Relaxed structures from a DFT study of these cases:
- Cl in place of one Al atom 2.5 Å below the Al/Sc-terminated Al3Sc(111) surface
- Cl in place of one Al atom 4.9 Å below the Al/Sc-terminated Al3Sc(111) surface

They can include metastable forms, forms that only their symmetry keeps from distorting, and reference structures, such as a clean host or a free molecule. Many lattices were held, and may come from another functional. Learned potentials proposed many of the starting structures, and made any amorphous part.

A slab (53 Al, 1 Cl and 18 Sc atoms), relaxed in rev-vdW-DF2 with the first 24 atoms held:
72
Lattice="10.0212 0 0 -5.0106 8.6786 0 0 0 25.3" pbc="T T F"
Sc 3.34 0 5.5
Al 8.351 0 5.5
Al 0.835 1.446 5.5
Al 5.846 1.446 5.5
Sc -1.67 2.893 5.5
Al 3.34 2.893 5.5
Al 0.835 4.339 5.5
Al 5.846 4.339 5.5
Al -1.67 5.786 5.5
Sc 3.34 5.786 5.5
Al -4.176 7.232 5.5
Al 0.835 7.232 5.5
Al 1.67 0 7.862
Sc 6.681 0 7.862
Al -0.835 1.446 7.862
Al 4.176 1.446 7.862
Sc 1.67 2.893 7.862
Al 6.681 2.893 7.862
Al -0.835 4.339 7.862
Al 4.175 4.339 7.862
Sc -3.34 5.786 7.862
Al 1.67 5.786 7.862
Al -0.835 7.232 7.862
Al 4.175 7.232 7.862
Sc 0 0.003 10.24
Al 5.02 0.003 10.241
Al 7.518 1.447 10.242
Al 2.504 1.455 10.234
Al 0.01 2.893 10.241
Sc 5.014 2.893 10.239
Al -2.506 4.343 10.239
Al 2.509 4.346 10.236
Sc 0.004 5.792 10.237
Al 5.015 5.788 10.238
Al -2.504 7.238 10.231
Al 2.506 7.24 10.245
Sc 3.342 0.007 12.61
Al 8.356 0.008 12.623
Al 0.832 1.438 12.628
Al 5.855 1.445 12.616
Sc -1.661 2.898 12.619
Al 3.342 2.893 12.598
Al 0.847 4.339 12.592
Al 5.842 4.327 12.616
Al -1.666 5.789 12.587
Sc 3.353 5.799 12.627
Al -4.171 7.24 12.596
Al 0.836 7.239 12.613
Sc 1.691 2.908 14.941
Sc -3.327 5.791 14.898
Al 1.701 0 15.044
Sc 6.683 0.005 15.009
Al 4.179 1.441 15.014
Al 6.735 2.889 15.025
Al -0.828 4.34 14.97
Al 4.186 4.359 15.026
Al 1.681 5.768 14.959
Al -0.86 7.251 14.985
Al -0.838 1.482 15.053
Al 4.172 7.239 15.078
Sc 5.06 2.835 17.316
Sc -0.007 5.77 17.264
Sc 9.992 0.014 17.403
Al 0.054 2.938 17.441
Al -2.467 4.362 17.429
Al 5.053 5.703 17.394
Al 2.477 7.092 17.44
Al -0.143 8.603 17.359
Al 2.52 1.437 17.515
Al 2.545 4.351 17.514
Al -2.519 7.214 17.5
Cl 3.303 8.437 19.216

A slab (53 Al, 1 Cl and 18 Sc atoms), relaxed in rev-vdW-DF2 with the first 24 atoms held:
72
Lattice="10.0212 0 0 -5.0106 8.6786 0 0 0 25.3" pbc="T T F"
Sc 3.34 0 5.5
Al 8.351 0 5.5
Al 0.835 1.446 5.5
Al 5.846 1.446 5.5
Sc -1.67 2.893 5.5
Al 3.34 2.893 5.5
Al 0.835 4.339 5.5
Al 5.846 4.339 5.5
Al -1.67 5.786 5.5
Sc 3.34 5.786 5.5
Al -4.176 7.232 5.5
Al 0.835 7.232 5.5
Al 1.67 0 7.862
Sc 6.681 0 7.862
Al -0.835 1.446 7.862
Al 4.176 1.446 7.862
Sc 1.67 2.893 7.862
Al 6.681 2.893 7.862
Al -0.835 4.339 7.862
Al 4.175 4.339 7.862
Sc -3.34 5.786 7.862
Al 1.67 5.786 7.862
Al -0.835 7.232 7.862
Al 4.175 7.232 7.862
Sc 0.005 0.004 10.245
Al 5.024 0.012 10.233
Al 2.492 1.464 10.247
Al 7.525 1.463 10.248
Al -0.005 2.896 10.248
Sc 5.011 2.899 10.245
Al -2.5 4.336 10.248
Al 2.507 4.338 10.238
Sc 0.009 5.802 10.221
Al 5.032 5.783 10.247
Al -2.507 7.234 10.238
Al 2.509 7.25 10.234
Al 0.868 4.359 12.546
Al -1.67 5.824 12.546
Sc 3.318 0.014 12.597
Al 0.809 1.449 12.64
Al 5.844 1.429 12.595
Al 3.329 2.884 12.637
Al 5.861 4.318 12.64
Sc 3.363 5.774 12.597
Al 0.84 7.241 12.583
Al 5.844 7.218 12.637
Al 3.326 8.668 12.596
Sc -1.653 2.924 12.741
Sc 1.643 8.632 14.937
Al 4.068 1.388 15.045
Sc 1.507 2.918 14.984
Al 4.132 4.308 15.03
Sc -3.238 5.657 14.984
Al 1.757 5.797 14.963
Al 4.178 7.11 15.045
Al -0.869 7.313 14.963
Al -3.345 8.626 15.029
Al 9.155 1.216 15.052
Al 6.497 2.751 15.052
Cl -1.011 4.034 15.249
Sc -0.099 5.614 17.086
Sc 4.933 2.821 17.344
Sc 4.987 8.575 17.344
Al 2.474 1.331 17.524
Al 2.427 4.295 17.46
Al 4.927 5.701 17.524
Al -2.504 7.142 17.459
Al 2.47 7.12 17.485
Al -0.079 8.592 17.485
Al 7.468 1.363 17.56
Al 0.015 2.703 17.808
Al 7.346 4.256 17.807

A slab (53 Al, 1 Cl and 18 Sc atoms), relaxed in rev-vdW-DF2 with the first 24 atoms held:
72
Lattice="10.0212 0 0 -5.0106 8.6786 0 0 0 25.3" pbc="T T F"
Sc 3.34 0 5.5
Al 8.351 0 5.5
Al 0.835 1.446 5.5
Al 5.846 1.446 5.5
Sc -1.67 2.893 5.5
Al 3.34 2.893 5.5
Al 0.835 4.339 5.5
Al 5.846 4.339 5.5
Al -1.67 5.786 5.5
Sc 3.34 5.786 5.5
Al -4.176 7.232 5.5
Al 0.835 7.232 5.5
Al 1.67 0 7.862
Sc 6.681 0 7.862
Al -0.835 1.446 7.862
Al 4.176 1.446 7.862
Sc 1.67 2.893 7.862
Al 6.681 2.893 7.862
Al -0.835 4.339 7.862
Al 4.175 4.339 7.862
Sc -3.34 5.786 7.862
Al 1.67 5.786 7.862
Al -0.835 7.232 7.862
Al 4.175 7.232 7.862
Sc 10.001 0.002 10.226
Al 2.491 1.435 10.23
Al -2.479 4.359 10.19
Sc 0.012 5.769 10.226
Al 5.014 5.818 10.19
Al -2.506 7.231 10.23
Al -0.003 8.661 10.23
Al 7.493 1.453 10.267
Al 0.005 2.88 10.269
Sc 5.017 2.904 10.316
Al 2.522 4.323 10.267
Al 2.492 7.23 10.269
Al 5.833 1.233 12.627
Al 0.759 1.405 12.625
Al 3.162 2.775 12.627
Al 0.799 4.297 12.621
Al -1.614 5.807 12.588
Al 0.837 7.145 12.624
Al -4.185 7.291 12.588
Al 3.323 8.626 12.621
Sc -1.685 8.652 12.623
Sc 8.233 2.907 12.651
Sc 3.412 5.69 12.651
Cl 5.704 4.095 12.885
Sc 6.616 5.673 14.864
Al 9.163 1.385 15.002
Sc 1.611 2.843 14.975
Al -0.904 4.283 15.024
Al 1.629 5.735 15.002
Al 4.161 7.144 15.025
Al -0.883 7.216 15.033
Al -3.331 8.628 15.033
Sc 1.657 8.603 14.975
Al 4.153 1.408 15.051
Al 6.76 2.74 15.263
Al 4.004 4.331 15.263
Sc -0.04 5.735 17.312
Sc 4.987 8.619 17.312
Sc 4.976 2.833 17.398
Al 2.479 1.367 17.51
Al -0.082 2.847 17.49
Al 2.507 7.138 17.49
Al -2.537 7.177 17.541
Al -0.055 8.615 17.51
Al 7.496 1.371 17.644
Al 2.451 4.284 17.644
Al 7.489 4.294 17.575
Al 4.985 5.74 17.575
